Relaxed structures from a DFT study of Zn on Ta's site in Ta2O5 (C2/c)

They can include metastable forms and reference structures, such as a clean host or a free molecule. Learned potentials proposed many of the starting structures, and made any amorphous part.

A periodic cell (O120Ta47Zn, charge +1), relaxed in r2SCAN:
168
Lattice="-12.8228 0 -0.0563 -3.7247 7.3006 -10.7666 -3.7247 -7.3006 -10.7666" pbc="T T T"
O -7.983 0.354 -20.242
Zn -19.062 0.023 -19.865
O -10.642 -0.352 -19.518
O -13.127 0.288 -19.033
O -16.035 -0.231 -18.777
O -12.092 -2.084 -18.174
O -18.495 0.3 -17.988
Ta -10.252 -1.175 -17.607
Ta -16.714 1.162 -17.55
O -14.928 1.939 -17.592
O -8.464 -0.508 -17.454
Ta -13.143 1.289 -17.49
Ta -6.716 -1.255 -17.27
O -11.276 0.364 -16.877
O -17.655 2.781 -16.857
O -17.654 -2.108 -16.819
O -13.805 -0.241 -16.389
O -7.361 -2.771 -16.257
O -7.327 2.16 -16.308
O -10.255 -2.153 -16.03
O -16.611 0.26 -15.968
O -10.225 2.747 -16.04
O -12.758 -2.741 -15.491
O -12.749 2.088 -15.529
O -6.337 -0.379 -15.391
Ta -10.892 1.248 -14.98
Ta -10.915 -3.638 -14.914
Ta -17.313 -1.268 -14.877
Ta -17.271 3.639 -14.923
O -9.146 -4.37 -14.783
O -15.524 -1.954 -14.797
Ta -13.777 -1.174 -14.826
O -9.123 0.516 -14.844
O -15.518 2.92 -14.845
Ta -13.742 3.651 -14.765
Ta -7.365 -3.719 -14.651
Ta -7.351 1.222 -14.715
O -11.917 -0.327 -14.194
O -11.895 4.512 -14.199
O -5.495 -2.805 -14.099
O -5.487 2.097 -14.142
O -14.42 0.296 -13.66
O -14.407 5.122 -13.663
O -8.001 -2.151 -13.607
O -8 2.714 -13.614
O -14.446 -4.634 -13.533
O -10.9 2.15 -13.371
O -17.316 4.627 -13.374
O -17.317 -5.152 -13.339
O -10.913 -2.651 -13.343
O -17.306 -0.289 -13.317
O -13.415 -2.02 -12.865
O -7.01 -4.524 -12.754
O -6.985 0.368 -12.775
O -13.396 2.778 -12.819
O -6.996 5.227 -12.794
Ta -11.476 -1.057 -12.318
Ta -11.586 -6.099 -12.239
O -9.837 -5.328 -12.15
Ta -5.138 -3.655 -12.161
Ta -5.149 1.257 -12.193
O -16.196 1.96 -12.163
Ta -11.55 3.656 -12.237
O -9.777 4.374 -12.155
Ta -5.157 6.134 -12.184
Ta -14.292 -3.468 -12.112
O -9.736 -0.413 -12.141
Ta -14.421 1.255 -12.081
Ta -14.425 6.095 -12.072
Ta -8.072 -6.066 -12.015
O -16.153 -3.052 -12.035
Ta -7.955 -1.194 -12.035
Ta -8.005 3.685 -12.034
O -6.158 -2.073 -11.458
O -12.573 0.374 -11.51
O -6.168 2.79 -11.455
O -12.546 5.182 -11.529
O -12.731 -4.563 -11.42
O -15.078 -0.258 -10.958
O -15.109 4.579 -10.962
O -8.704 -2.662 -10.938
O -8.68 2.178 -10.924
O -8.72 7.026 -10.941
O -11.519 -7.027 -10.661
O -11.579 -2.096 -10.732
O -11.554 2.7 -10.658
O -5.193 -4.593 -10.596
O -5.156 0.3 -10.613
O -5.165 5.131 -10.643
O -13.96 6.845 -10.258
O -7.75 -5.19 -10.127
O -14.099 -2.765 -10.149
O -7.658 -0.33 -10.089
O -14.081 2.106 -10.12
O -7.671 4.532 -10.103
Ta -12.187 -3.499 -9.605
Ta -12.241 6.067 -9.567
Ta -5.849 -6.132 -9.523
O -10.491 -4.344 -9.483
Ta -5.825 -1.197 -9.502
Ta -12.233 1.221 -9.533
Ta -5.828 3.646 -9.506
O -10.462 5.332 -9.453
Ta -8.695 -3.643 -9.375
O -4.05 -1.909 -9.417
Ta -15.111 -1.188 -9.363
O -10.463 0.497 -9.45
Ta -8.69 1.215 -9.354
O -4.045 2.964 -9.379
Ta -15.083 3.646 -9.375
Ta -8.709 6.064 -9.353
O -14.739 -5.135 -9.221
O -6.855 -2.762 -8.793
O -13.255 -0.326 -8.806
O -6.85 2.103 -8.767
O -13.25 4.52 -8.788
O -13.382 -5.033 -8.717
O -15.655 -4.492 -8.363
O -9.373 -2.131 -8.261
O -2.947 0.305 -8.21
O -9.371 2.703 -8.232
O -2.895 5.238 -8.213
O -12.207 -2.632 -7.994
O -12.245 2.169 -7.956
O -5.854 -5.14 -7.924
O -5.826 -0.256 -7.923
O -5.841 4.62 -7.943
O -8.368 -4.487 -7.433
O -14.729 -2.055 -7.433
O -8.336 0.364 -7.408
O -14.766 2.81 -7.418
Ta -6.486 -3.637 -6.884
O -4.679 -2.961 -6.799
Ta -12.903 -1.157 -6.839
Ta -6.515 1.254 -6.82
Ta -12.915 3.679 -6.839
O -11.148 4.399 -6.751
Ta -9.352 -1.19 -6.679
O -11.125 -0.463 -6.746
O -4.733 1.96 -6.719
Ta -9.377 3.679 -6.669
Ta -2.904 -3.583 -6.561
Ta -2.962 1.264 -6.626
O -7.509 -2.069 -6.106
O -13.93 0.37 -6.111
O -7.535 2.796 -6.072
O -10.022 -2.699 -5.578
O -3.613 -0.26 -5.532
O -10.049 2.202 -5.521
O -12.911 -2.159 -5.292
O -6.508 0.288 -5.253
O -12.912 2.705 -5.269
O -2.608 -2.769 -4.744
O -9.016 -0.326 -4.723
O -2.61 2.08 -4.676
Ta -7.172 -1.24 -4.167
Ta -13.577 1.207 -4.162
O -5.392 -1.93 -4.068
O -11.81 0.491 -4.07
Ta -10.037 1.203 -3.973
Ta -3.634 -1.184 -3.936
O -1.784 -0.337 -3.377
O -8.218 2.131 -3.385
O -4.319 0.297 -2.86
O -7.184 -0.262 -2.585
O -9.683 0.34 -2.057
O -12.469 -0.481 -1.395
O -2.505 0.353 -0.712

A periodic cell (O120Ta47Zn, charge +3), relaxed in r2SCAN:
168
Lattice="-12.8228 0 -0.0563 -3.7247 7.3006 -10.7666 -3.7247 -7.3006 -10.7666" pbc="T T T"
O -7.965 0.383 -20.241
Zn -19.139 -0.26 -19.882
O -10.645 -0.34 -19.522
O -13.13 0.302 -19.04
O -16.084 -0.188 -18.791
O -12.095 -2.073 -18.177
O -18.519 0.327 -18.061
Ta -10.264 -1.171 -17.605
O -14.944 1.943 -17.587
O -8.465 -0.503 -17.452
Ta -16.716 1.17 -17.512
Ta -13.145 1.297 -17.496
Ta -6.743 -1.267 -17.207
O -11.28 0.377 -16.884
O -17.657 -2.095 -16.824
O -17.675 2.772 -16.813
O -13.809 -0.234 -16.407
O -7.379 -2.783 -16.253
O -7.337 2.141 -16.32
O -10.258 -2.145 -16.027
O -16.603 0.252 -15.958
O -10.215 2.766 -16.043
O -12.759 -2.736 -15.498
O -12.742 2.095 -15.535
O -6.333 -0.369 -15.403
Ta -10.884 1.277 -14.996
Ta -10.923 -3.63 -14.916
Ta -17.307 -1.283 -14.86
Ta -17.213 3.626 -14.877
O -9.155 -4.374 -14.781
O -15.521 -1.96 -14.795
Ta -13.779 -1.168 -14.844
O -9.12 0.522 -14.843
O -15.487 2.901 -14.815
Ta -13.708 3.664 -14.765
Ta -7.36 1.23 -14.689
Ta -7.379 -3.743 -14.632
O -11.912 -0.313 -14.212
O -11.898 4.521 -14.193
O -5.499 -2.806 -14.106
O -5.479 2.108 -14.135
O -14.417 0.305 -13.679
O -14.418 5.128 -13.669
O -14.448 -4.627 -13.559
O -7.998 -2.153 -13.614
O -7.996 2.732 -13.619
O -10.9 2.159 -13.374
O -17.317 -5.146 -13.349
O -10.912 -2.643 -13.341
O -17.306 -0.285 -13.316
O -17.301 4.639 -13.35
O -13.403 -2 -12.884
O -6.982 0.374 -12.786
O -13.39 2.784 -12.812
O -7.006 5.254 -12.779
O -7.01 -4.516 -12.748
Ta -11.46 -1.018 -12.371
Ta -11.591 -6.097 -12.256
Ta -5.135 -3.654 -12.163
Ta -14.295 -3.446 -12.158
O -9.726 -0.394 -12.157
Ta -5.145 1.266 -12.188
O -16.194 1.967 -12.163
Ta -11.549 3.653 -12.225
Ta -5.16 6.147 -12.174
O -9.85 -5.3 -12.135
O -16.154 -3.038 -12.058
Ta -14.419 1.255 -12.099
O -9.779 4.381 -12.143
Ta -14.431 6.105 -12.087
Ta -8.096 -6.029 -11.96
Ta -7.948 -1.198 -12.039
Ta -8.009 3.696 -12.025
O -6.159 -2.071 -11.466
O -12.574 0.379 -11.514
O -6.167 2.8 -11.453
O -12.549 5.191 -11.518
O -12.739 -4.544 -11.421
O -15.081 -0.261 -10.975
O -8.708 -2.655 -10.941
O -8.678 2.18 -10.931
O -15.107 4.608 -10.936
O -8.732 7.036 -10.939
O -11.529 -7.012 -10.664
O -11.561 -2.042 -10.736
O -11.556 2.694 -10.65
O -5.18 -4.588 -10.592
O -5.15 0.304 -10.61
O -5.162 5.146 -10.628
O -13.969 6.879 -10.266
O -14.114 -2.779 -10.178
O -7.743 -5.176 -10.117
O -7.655 -0.327 -10.095
O -14.085 2.099 -10.126
O -7.677 4.54 -10.103
Ta -12.143 -3.454 -9.685
Ta -12.249 6.082 -9.587
Ta -5.849 -6.126 -9.524
O -10.484 -4.34 -9.498
Ta -5.826 -1.184 -9.505
Ta -12.23 1.204 -9.537
Ta -5.828 3.651 -9.502
Ta -8.696 -3.614 -9.362
O -4.058 -1.935 -9.435
Ta -15.133 -1.186 -9.383
O -10.463 0.493 -9.443
Ta -8.689 1.22 -9.359
O -4.048 2.963 -9.38
Ta -15.079 3.619 -9.377
O -10.476 5.35 -9.437
Ta -8.713 6.067 -9.348
O -14.75 -4.968 -9.209
O -6.859 -2.754 -8.794
O -13.267 -0.35 -8.803
O -6.852 2.107 -8.766
O -13.262 4.538 -8.786
O -13.441 -4.995 -8.705
O -15.664 -4.779 -8.31
O -9.387 -2.119 -8.264
O -2.953 0.274 -8.204
O -9.37 2.71 -8.241
O -2.904 5.223 -8.182
O -12.231 -2.666 -8.02
O -12.255 2.171 -7.969
O -5.846 -5.132 -7.927
O -5.827 -0.256 -7.922
O -5.846 4.631 -7.943
O -14.772 -2.177 -7.496
O -8.363 -4.476 -7.432
O -8.339 0.367 -7.409
O -14.771 2.799 -7.427
Ta -6.482 -3.629 -6.895
Ta -12.888 -1.186 -6.862
Ta -12.912 3.682 -6.856
O -4.662 -2.967 -6.8
Ta -6.515 1.26 -6.822
O -11.152 4.402 -6.753
Ta -9.341 -1.184 -6.674
O -11.14 -0.486 -6.739
O -4.729 1.952 -6.722
Ta -9.378 3.678 -6.675
Ta -2.964 1.249 -6.619
Ta -2.911 -3.513 -6.358
O -7.512 -2.062 -6.109
O -13.935 0.328 -6.123
O -7.536 2.802 -6.074
O -10.023 -2.7 -5.584
O -3.614 -0.268 -5.522
O -10.054 2.199 -5.537
O -12.947 -2.195 -5.309
O -6.509 0.294 -5.251
O -12.926 2.696 -5.288
O -2.638 -2.744 -4.66
O -9.018 -0.324 -4.727
O -2.614 2.074 -4.683
Ta -7.169 -1.23 -4.171
Ta -13.575 1.207 -4.167
O -5.396 -1.921 -4.051
O -11.812 0.486 -4.077
Ta -10.043 1.205 -3.987
Ta -3.677 -1.093 -3.865
O -1.795 -0.324 -3.362
O -8.223 2.138 -3.387
O -4.357 0.364 -2.85
O -7.182 -0.253 -2.583
O -9.687 0.347 -2.062
O -12.472 -0.465 -1.387
O -2.514 0.366 -0.702

A periodic cell (O120Ta47Zn, charge -2, atomic moments summing to 0.8 μB), relaxed in r2SCAN:
168
Lattice="-12.8228 0 -0.0563 -3.7247 7.3006 -10.7666 -3.7247 -7.3006 -10.7666" pbc="T T T"
O -7.858 0.388 -20.181
O -10.601 -0.362 -19.531
O -13.109 0.271 -19.008
O -15.972 -0.293 -18.725
O -12.092 -2.096 -18.182
O -18.473 0.322 -18.111
Ta -16.684 1.227 -17.659
Ta -10.243 -1.179 -17.62
O -8.47 -0.496 -17.489
O -14.881 1.929 -17.509
Ta -6.68 -1.175 -17.435
Ta -13.112 1.258 -17.444
O -17.665 -2.1 -16.885
O -11.257 0.349 -16.864
O -17.665 2.788 -16.877
O -7.343 -2.705 -16.301
O -13.761 -0.272 -16.336
O -7.349 2.156 -16.302
O -10.259 -2.168 -16.048
O -16.649 0.271 -16.045
O -10.238 2.703 -16.031
O -12.756 -2.784 -15.498
O -12.754 2.091 -15.495
O -6.348 -0.359 -15.449
Ta -17.311 -1.219 -14.956
Ta -10.898 -3.663 -14.923
Ta -10.914 1.207 -14.927
Ta -17.336 3.639 -14.947
O -9.125 -4.367 -14.83
O -15.538 -1.946 -14.849
Ta -13.762 -1.227 -14.769
O -9.134 0.496 -14.825
O -15.553 2.935 -14.839
Ta -7.339 -3.659 -14.739
Ta -7.357 1.198 -14.739
Ta -13.784 3.651 -14.737
O -5.512 -2.78 -14.152
O -11.928 -0.344 -14.191
O -11.903 4.502 -14.183
O -5.511 2.083 -14.144
O -14.442 -4.628 -13.606
O -8.026 -2.162 -13.619
O -14.441 0.268 -13.643
O -8.017 2.699 -13.606
O -14.398 5.13 -13.618
O -17.317 -5.133 -13.383
O -10.904 -2.698 -13.354
O -17.321 -0.276 -13.367
O -17.322 4.602 -13.368
O -10.905 2.15 -13.344
O -7.004 -4.519 -12.787
O -13.412 -2.073 -12.828
O -7.007 0.346 -12.778
O -13.413 2.763 -12.809
O -7.007 5.216 -12.774
Ta -11.578 -6.07 -12.233
O -9.804 -5.355 -12.167
Ta -5.175 -3.641 -12.199
O -16.221 -2.905 -12.171
Ta -11.575 -1.199 -12.228
Ta -5.169 1.228 -12.206
O -16.213 1.931 -12.158
Ta -11.569 3.661 -12.228
Ta -5.157 6.107 -12.196
Ta -14.442 -3.595 -12.079
O -9.798 -0.482 -12.142
Ta -14.433 1.229 -12.071
O -9.793 4.368 -12.141
Ta -8.028 -6.062 -12.036
Ta -8.029 -1.2 -12.048
Ta -8.017 3.672 -12.04
Ta -14.435 6.123 -12.014
O -12.599 -4.526 -11.496
O -6.185 -2.086 -11.465
O -12.594 0.351 -11.497
O -6.184 2.774 -11.462
O -12.572 5.183 -11.516
O -15.158 -5.148 -11.028
O -15.091 -0.284 -10.953
O -15.122 4.56 -10.976
O -8.699 -2.688 -10.934
O -8.695 2.163 -10.923
O -8.697 7.031 -10.937
O -11.543 -7.024 -10.667
O -11.602 -2.16 -10.678
O -11.572 2.691 -10.657
O -5.17 -4.6 -10.638
O -5.171 0.269 -10.631
O -5.17 5.121 -10.639
O -14.02 6.865 -10.191
O -7.72 -5.199 -10.135
O -14.123 -2.822 -10.14
O -7.679 -0.346 -10.097
O -14.091 2.079 -10.124
O -7.683 4.519 -10.096
Ta -12.302 6.092 -9.555
Ta -5.749 -6.163 -9.524
O -10.47 -4.368 -9.466
Ta -12.267 -3.719 -9.534
Ta -5.845 -1.238 -9.52
O -10.474 0.483 -9.453
Ta -12.251 1.197 -9.546
Ta -5.846 3.634 -9.514
O -10.482 5.365 -9.481
Ta -8.688 -3.692 -9.377
O -4.066 -1.938 -9.43
Ta -15.111 -1.247 -9.375
Ta -8.7 1.193 -9.357
O -4.07 2.919 -9.419
Ta -15.116 3.63 -9.39
Ta -8.729 6.071 -9.359
Zn -15.118 -6.191 -9.311
O -6.857 -2.778 -8.789
O -13.272 -0.347 -8.818
O -6.86 2.083 -8.778
O -13.269 4.5 -8.807
O -13.161 -5.195 -8.743
O -2.96 -4.561 -8.257
O -9.368 -2.16 -8.256
O -2.962 0.265 -8.223
O -9.374 2.691 -8.238
O -2.95 5.126 -8.223
O -12.242 -2.676 -7.998
O -5.841 -0.27 -7.951
O -12.253 2.153 -7.973
O -5.843 -5.14 -7.942
O -5.842 4.591 -7.945
O -14.75 -2.078 -7.454
O -8.37 -4.515 -7.425
O -8.349 0.343 -7.413
O -14.764 2.767 -7.441
Ta -6.472 -3.662 -6.861
Ta -12.908 -1.21 -6.87
Ta -12.929 3.671 -6.868
O -11.135 -0.494 -6.763
Ta -6.513 1.23 -6.832
O -11.149 4.369 -6.771
Ta -2.94 -3.681 -6.721
O -4.73 -2.925 -6.739
Ta -9.357 -1.223 -6.684
O -4.734 1.934 -6.741
Ta -9.373 3.67 -6.674
Ta -2.956 1.225 -6.646
O -7.526 -2.094 -6.1
O -13.938 0.343 -6.128
O -7.532 2.774 -6.099
O -10.044 -2.704 -5.557
O -3.624 -0.273 -5.534
O -10.044 2.17 -5.544
O -12.916 -2.163 -5.293
O -6.509 0.262 -5.267
O -12.923 2.697 -5.299
O -2.602 -2.77 -4.666
O -9.02 -0.351 -4.727
O -2.61 2.082 -4.706
Ta -7.179 -1.259 -4.159
Ta -13.591 1.195 -4.183
O -5.4 -1.948 -4.052
O -11.815 0.489 -4.086
Ta -3.621 -1.246 -3.964
Ta -10.031 1.178 -3.99
O -1.78 -0.345 -3.377
O -8.205 2.094 -3.422
O -4.284 0.265 -2.843
O -7.192 -0.271 -2.598
O -9.693 0.35 -2.047
O -12.483 -0.487 -1.411
O -2.462 0.344 -0.701

A periodic cell (O120Ta47Zn, atomic moments summing to 0.9 μB), relaxed in r2SCAN:
168
Lattice="-12.8228 0 -0.0563 -3.7247 7.3006 -10.7666 -3.7247 -7.3006 -10.7666" pbc="T T T"
O -7.995 0.296 -20.223
Zn -18.975 0.441 -19.967
O -10.646 -0.351 -19.516
O -13.131 0.279 -19.026
O -16.013 -0.287 -18.74
O -12.094 -2.092 -18.176
O -18.515 0.34 -18.063
Ta -16.683 1.233 -17.662
Ta -10.247 -1.188 -17.606
O -8.469 -0.505 -17.475
Ta -13.107 1.271 -17.472
O -14.879 1.931 -17.494
Ta -6.698 -1.22 -17.359
O -17.662 -2.1 -16.859
O -11.26 0.354 -16.869
O -17.673 2.81 -16.864
O -13.776 -0.264 -16.383
O -7.354 -2.731 -16.278
O -7.342 2.161 -16.322
O -10.252 -2.161 -16.03
O -16.654 0.276 -16.036
O -10.233 2.714 -16.039
O -12.753 -2.758 -15.486
O -12.736 2.083 -15.509
O -6.347 -0.363 -15.425
Ta -10.902 -3.653 -14.906
Ta -17.292 -1.211 -14.937
Ta -10.899 1.206 -14.939
Ta -17.264 3.629 -14.93
O -9.128 -4.356 -14.791
O -15.522 -1.939 -14.817
Ta -13.757 -1.184 -14.815
O -9.118 0.504 -14.83
O -15.519 2.918 -14.83
Ta -13.737 3.641 -14.761
Ta -7.341 -3.667 -14.688
Ta -7.346 1.207 -14.73
O -11.918 -0.338 -14.187
O -5.497 2.104 -14.151
O -11.898 4.51 -14.19
O -5.493 -2.779 -14.121
O -14.419 0.287 -13.652
O -14.406 5.118 -13.657
O -8.007 -2.142 -13.606
O -8.004 2.713 -13.62
O -14.452 -4.636 -13.507
O -17.314 -5.139 -13.354
O -10.892 2.15 -13.355
O -17.326 4.628 -13.382
O -10.911 -2.665 -13.347
O -17.304 -0.269 -13.347
O -13.418 -2.031 -12.85
O -7.01 -4.513 -12.76
O -6.985 0.369 -12.783
O -13.395 2.77 -12.815
O -7.004 5.229 -12.789
Ta -11.598 -6.094 -12.218
Ta -5.151 -3.641 -12.18
Ta -11.495 -1.139 -12.225
Ta -5.146 1.245 -12.198
O -16.192 1.951 -12.161
Ta -11.549 3.654 -12.231
Ta -5.156 6.13 -12.186
O -9.846 -5.327 -12.136
Ta -14.302 -3.465 -12.081
O -9.747 -0.437 -12.117
Ta -14.415 1.245 -12.074
O -9.779 4.373 -12.145
Ta -14.429 6.08 -12.063
Ta -8.069 -6.032 -12.008
O -16.161 -3.04 -12.038
Ta -7.974 -1.183 -12.034
Ta -8.005 3.675 -12.042
O -6.153 -2.069 -11.454
O -12.578 0.358 -11.492
O -6.175 2.784 -11.463
O -12.559 5.178 -11.523
O -12.752 -4.592 -11.412
O -15.083 -0.273 -10.956
O -15.119 4.554 -10.981
O -8.682 -2.668 -10.937
O -8.685 2.174 -10.922
O -8.719 7.037 -10.937
O -11.593 -2.176 -10.724
O -11.557 2.698 -10.652
O -5.169 5.119 -10.651
O -11.533 -7.034 -10.648
O -5.201 -4.616 -10.63
O -5.154 0.294 -10.62
O -13.985 6.83 -10.237
O -7.744 -5.191 -10.122
O -14.088 -2.777 -10.118
O -7.658 -0.327 -10.087
O -14.082 2.091 -10.12
O -7.676 4.531 -10.102
Ta -12.258 6.058 -9.554
Ta -5.847 -6.151 -9.524
O -15.536 -4.861 -9.542
O -10.463 -4.336 -9.459
Ta -12.258 -3.675 -9.482
Ta -5.826 -1.208 -9.502
Ta -12.238 1.214 -9.534
Ta -5.837 3.639 -9.513
O -10.471 5.33 -9.463
Ta -8.695 -3.638 -9.366
O -4.05 -1.912 -9.412
Ta -15.104 -1.195 -9.36
O -10.466 0.49 -9.445
Ta -8.693 1.21 -9.352
O -4.06 2.937 -9.396
Ta -15.103 3.639 -9.385
Ta -8.719 6.068 -9.361
O -6.842 -2.756 -8.779
O -13.263 -0.327 -8.794
O -6.856 2.1 -8.767
O -13.259 4.499 -8.801
O -13.132 -5.129 -8.669
O -3.032 -4.364 -8.318
O -9.362 -2.126 -8.248
O -2.954 0.291 -8.204
O -9.372 2.695 -8.224
O -2.918 5.174 -8.218
O -12.203 -2.62 -7.971
O -12.246 2.163 -7.957
O -5.818 -5.121 -7.945
O -5.824 -0.249 -7.929
O -5.842 4.61 -7.949
O -8.349 -4.495 -7.427
O -14.735 -2.069 -7.428
O -8.337 0.361 -7.402
O -14.764 2.789 -7.426
Ta -6.487 -3.649 -6.859
Ta -12.92 3.677 -6.85
Ta -12.885 -1.16 -6.842
Ta -6.51 1.25 -6.818
O -11.148 4.387 -6.757
O -4.712 -2.915 -6.709
Ta -9.346 -1.189 -6.666
O -11.12 -0.452 -6.727
O -4.732 1.96 -6.72
Ta -9.374 3.676 -6.663
Ta -2.958 1.261 -6.625
Ta -2.927 -3.54 -6.502
O -7.515 -2.075 -6.09
O -13.938 0.363 -6.11
O -7.534 2.787 -6.073
O -10.025 -2.701 -5.569
O -3.625 -0.254 -5.519
O -10.051 2.201 -5.508
O -12.921 -2.15 -5.28
O -12.917 2.708 -5.277
O -6.508 0.285 -5.249
O -2.63 -2.753 -4.723
O -9.021 -0.323 -4.71
O -2.609 2.091 -4.684
Ta -7.184 -1.232 -4.154
Ta -13.585 1.211 -4.168
O -11.817 0.497 -4.066
O -5.403 -1.924 -4.043
Ta -10.045 1.212 -3.954
Ta -3.655 -1.159 -3.912
O -1.793 -0.33 -3.369
O -8.218 2.122 -3.377
O -4.333 0.314 -2.848
O -7.193 -0.261 -2.571
O -9.692 0.331 -2.043
O -12.47 -0.48 -1.392
O -2.508 0.345 -0.714

A periodic cell (O120Ta47Zn, charge +2, atomic moments summing to 0.9 μB), relaxed in r2SCAN:
168
Lattice="-12.8228 0 -0.0563 -3.7247 7.3006 -10.7666 -3.7247 -7.3006 -10.7666" pbc="T T T"
O -7.96 0.38 -20.237
Zn -19.111 -0.226 -19.878
O -10.639 -0.349 -19.522
O -13.129 0.297 -19.041
O -16.052 -0.217 -18.785
O -12.097 -2.079 -18.179
O -18.519 0.307 -18.025
Ta -10.261 -1.171 -17.606
O -14.954 1.936 -17.6
O -8.467 -0.51 -17.452
Ta -16.74 1.147 -17.544
Ta -13.163 1.298 -17.5
Ta -6.727 -1.253 -17.236
O -11.281 0.37 -16.882
O -17.656 -2.106 -16.816
O -17.678 2.779 -16.834
O -13.81 -0.235 -16.403
O -7.369 -2.776 -16.251
O -7.331 2.144 -16.331
O -10.26 -2.149 -16.029
O -16.615 0.256 -15.968
O -10.222 2.758 -16.046
O -12.762 -2.739 -15.498
O -12.747 2.092 -15.538
O -6.337 -0.375 -15.395
Ta -10.891 1.264 -14.995
Ta -10.92 -3.634 -14.917
Ta -17.311 -1.281 -14.87
Ta -17.218 3.622 -14.889
O -9.153 -4.372 -14.783
O -15.522 -1.956 -14.797
Ta -13.777 -1.169 -14.84
O -9.12 0.524 -14.848
O -15.489 2.902 -14.821
Ta -13.71 3.664 -14.765
Ta -7.356 1.227 -14.706
Ta -7.374 -3.732 -14.644
O -11.914 -0.32 -14.206
O -11.896 4.517 -14.2
O -5.496 -2.808 -14.102
O -5.48 2.104 -14.144
O -14.418 0.303 -13.675
O -14.414 5.125 -13.668
O -14.449 -4.628 -13.554
O -8 -2.153 -13.61
O -7.993 2.729 -13.624
O -10.903 2.155 -13.378
O -17.304 4.633 -13.36
O -17.319 -5.152 -13.342
O -10.915 -2.647 -13.344
O -17.308 -0.288 -13.319
O -13.409 -2.006 -12.881
O -6.986 0.374 -12.786
O -13.391 2.782 -12.814
O -7.006 5.25 -12.783
O -7.012 -4.515 -12.746
Ta -11.467 -1.034 -12.349
Ta -11.594 -6.102 -12.248
Ta -5.14 -3.656 -12.161
O -9.73 -0.403 -12.15
Ta -5.147 1.26 -12.193
O -16.196 1.964 -12.169
Ta -11.548 3.652 -12.228
O -9.776 4.374 -12.152
Ta -5.158 6.142 -12.178
O -9.851 -5.306 -12.136
Ta -14.295 -3.452 -12.146
O -16.155 -3.047 -12.051
Ta -14.42 1.256 -12.096
Ta -14.425 6.097 -12.079
Ta -8.093 -6.026 -11.963
Ta -7.95 -1.196 -12.038
Ta -8.005 3.691 -12.031
O -6.159 -2.07 -11.463
O -12.575 0.376 -11.515
O -6.168 2.796 -11.458
O -12.547 5.183 -11.529
O -12.746 -4.558 -11.421
O -15.084 -0.259 -10.975
O -8.707 -2.657 -10.939
O -8.68 2.176 -10.933
O -15.106 4.594 -10.942
O -8.725 7.033 -10.943
O -11.521 -7.024 -10.666
O -11.571 -2.072 -10.739
O -11.554 2.696 -10.651
O -5.19 -4.586 -10.591
O -5.153 0.302 -10.613
O -5.164 5.142 -10.634
O -13.955 6.871 -10.268
O -14.112 -2.772 -10.173
O -7.75 -5.179 -10.118
O -7.656 -0.328 -10.094
O -14.085 2.096 -10.125
O -7.675 4.534 -10.106
Ta -12.178 -3.47 -9.652
Ta -12.242 6.07 -9.573
Ta -5.838 -6.137 -9.528
O -10.497 -4.337 -9.492
Ta -5.826 -1.191 -9.505
Ta -12.233 1.211 -9.535
Ta -5.828 3.649 -9.505
O -10.464 5.338 -9.451
Ta -8.705 -3.622 -9.365
O -4.054 -1.925 -9.43
Ta -15.123 -1.182 -9.383
O -10.465 0.493 -9.446
Ta -8.691 1.218 -9.36
O -4.05 2.957 -9.383
Ta -15.083 3.621 -9.375
Ta -8.71 6.067 -9.352
O -14.781 -5.058 -9.23
O -6.859 -2.757 -8.794
O -13.264 -0.342 -8.802
O -6.852 2.103 -8.769
O -13.259 4.527 -8.788
O -13.443 -4.998 -8.704
O -15.703 -4.606 -8.429
O -9.385 -2.119 -8.265
O -2.95 0.286 -8.209
O -9.371 2.706 -8.24
O -2.908 5.22 -8.193
O -12.221 -2.644 -8.012
O -12.254 2.166 -7.963
O -5.85 -5.14 -7.928
O -5.827 -0.257 -7.925
O -5.847 4.62 -7.942
O -14.761 -2.134 -7.475
O -8.37 -4.479 -7.434
O -8.338 0.366 -7.41
O -14.77 2.799 -7.422
Ta -6.481 -3.639 -6.897
Ta -12.892 -1.172 -6.854
O -4.659 -2.976 -6.809
Ta -6.513 1.26 -6.825
Ta -12.919 3.681 -6.847
O -11.153 4.398 -6.755
Ta -9.342 -1.185 -6.675
O -11.135 -0.478 -6.735
O -4.729 1.952 -6.721
Ta -9.38 3.678 -6.675
Ta -2.96 1.251 -6.622
Ta -2.895 -3.505 -6.379
O -7.51 -2.065 -6.11
O -13.933 0.343 -6.118
O -7.536 2.798 -6.076
O -10.024 -2.701 -5.585
O -3.611 -0.269 -5.524
O -10.052 2.197 -5.535
O -12.942 -2.187 -5.305
O -6.508 0.292 -5.255
O -12.917 2.699 -5.278
O -2.637 -2.745 -4.67
O -9.017 -0.326 -4.727
O -2.613 2.075 -4.68
Ta -7.169 -1.231 -4.173
Ta -13.574 1.21 -4.165
O -5.394 -1.921 -4.056
O -11.812 0.485 -4.072
Ta -10.041 1.205 -3.982
Ta -3.673 -1.097 -3.87
O -1.793 -0.328 -3.365
O -8.223 2.135 -3.388
O -4.354 0.359 -2.852
O -7.183 -0.255 -2.587
O -9.686 0.342 -2.063
O -12.468 -0.476 -1.387
O -2.507 0.363 -0.705
